Relaxed structures: MgS/Zn0.625Mg0.375S0.0625Se0.6875Te0.25 on GaAs(001)

Each layer is strained to the substrate's lattice, and an alloy is one quasirandom cell.

Bulk Zn0.625Mg0.375S0.0625Se0.6875Te0.25, strained in its (001) plane (6 Mg, 1 S, 11 Se, 4 Te and 10 Zn atoms), relaxed in r2SCAN+rVV10:
32
Lattice="7.9917 0 0 0 7.9917 0 0 0 12.1947" pbc="T T T"
Mg 7.935 0.057 0.822
Mg 0.003 3.942 0.814
Zn 3.961 3.909 0.947
Zn 4.021 0.138 0.979
S 5.969 0.122 2.312
Se 5.968 3.887 2.32
Se 1.999 0.043 2.383
Se 1.997 3.966 2.384
Mg 6.107 6.054 3.642
Zn 2.014 2.014 3.85
Zn 5.989 1.951 3.804
Zn 1.952 5.991 3.758
Se 7.989 2.029 5.234
Se 4.009 2.028 5.261
Te 3.985 5.948 5.316
Se 0.051 5.959 5.3
Zn 0.038 0.029 6.617
Zn 3.978 0.099 6.713
Zn 0.028 3.958 6.775
Zn 3.986 3.883 6.88
Te 6.028 0.042 8.243
Se 6.027 3.95 8.231
Te 1.987 0.06 8.326
Se 1.985 3.894 8.31
Mg 1.913 5.862 9.917
Mg 6.064 5.881 9.864
Zn 2.016 2.057 9.974
Mg 5.942 2.11 9.991
Se 0.042 2.012 11.405
Se 7.967 5.985 11.527
Se 3.92 2.027 11.571
Te 4.007 6.015 11.646

A superlattice of the two layers (33 Mg, 26 S, 17 Se, 5 Te and 15 Zn atoms), relaxed in r2SCAN:
96
Lattice="7.9917 0 0 0 7.9917 0 0 0 35.2066" pbc="T T T"
Mg 0.009 0.001 0.632
Mg 7.99 3.994 0.6
Mg 4.002 3.882 0.743
Mg 3.994 0.109 0.773
S 1.965 0.027 2.123
S 6.033 0.021 2.115
S 1.964 3.97 2.093
S 6.032 3.977 2.1
Mg 6.024 2.003 3.545
Mg 1.993 5.987 3.498
Mg 6.001 5.992 3.504
Mg 1.971 2.007 3.551
S 3.999 2.002 4.928
S 0.002 5.993 4.929
S 3.996 5.993 4.914
S 0 2.002 4.98
Mg 3.997 4.002 6.345
Mg 3.996 7.99 6.342
Mg 0 4.011 6.364
Mg 0 7.98 6.361
S 2.001 0 7.767
S 5.991 -0.001 7.768
S 2.001 4.001 7.766
S 5.991 4.001 7.767
Mg 1.991 2.001 9.181
Mg 5.998 2.002 9.183
Mg 1.992 5.995 9.183
Mg 5.997 5.994 9.185
S 0 2.005 10.613
S 3.993 2.006 10.587
S -0.001 5.992 10.608
S 3.994 5.991 10.583
Mg 7.988 -0.001 12.026
Mg 0.001 4.002 12.043
Mg 3.989 4.003 12.004
Mg 3.993 7.99 11.985
S 2.016 4.011 13.45
S 5.97 4.005 13.435
S 2.016 7.982 13.414
S 5.969 7.987 13.416
Mg 2.033 1.983 14.826
Mg 5.947 1.992 14.827
Mg 2.027 6.015 14.872
Mg 5.956 6.003 14.854
S 7.987 1.975 16.148
S 7.979 6.027 16.218
S 3.987 1.973 16.312
S 4.001 6.013 16.347
Mg 0.001 3.969 17.519
Mg 7.934 0.042 17.619
Zn 3.978 3.98 17.599
Zn 4.027 0.014 17.685
Se 5.962 3.924 19.023
Se 2.019 0.01 19.117
S 5.951 0.087 19.056
Se 2.015 3.973 19.066
Mg 6.105 6.05 20.403
Zn 5.965 1.965 20.504
Zn 1.955 5.964 20.499
Zn 2.023 2.016 20.551
Se 7.984 2.024 21.938
Se 4.003 2.028 21.993
Se 0.054 5.948 22.044
Te 3.981 5.939 22.069
Zn 0.032 0.03 23.354
Zn 3.973 0.099 23.46
Zn 0.022 3.939 23.515
Zn 3.985 3.874 23.634
Te 6.026 0.04 24.992
Se 6.029 3.947 24.988
Te 1.978 0.05 25.074
Se 1.978 3.883 25.058
Mg 6.083 5.881 26.624
Zn 2.007 2.046 26.727
Mg 5.953 2.106 26.748
Mg 1.916 5.847 26.667
Se 0.044 2.033 28.177
Se 3.921 2.031 28.319
Se 7.981 5.994 28.289
Te 4.012 6.005 28.395
Mg 7.945 0.07 29.78
Mg 0.029 3.964 29.791
Zn 4.02 0.136 29.92
Zn 3.965 3.906 29.91
S 5.969 0.133 31.246
Se 2.004 0.047 31.333
Se 5.977 3.894 31.293
Se 2.011 3.963 31.383
Mg 6.088 6.086 32.592
Zn 1.962 6.015 32.74
Zn 5.984 1.94 32.773
Zn 2.002 1.987 32.848
Se 7.968 1.982 34.234
Se 0.027 6.009 34.242
Se 4.012 1.981 34.256
Te 4.003 6.005 34.298
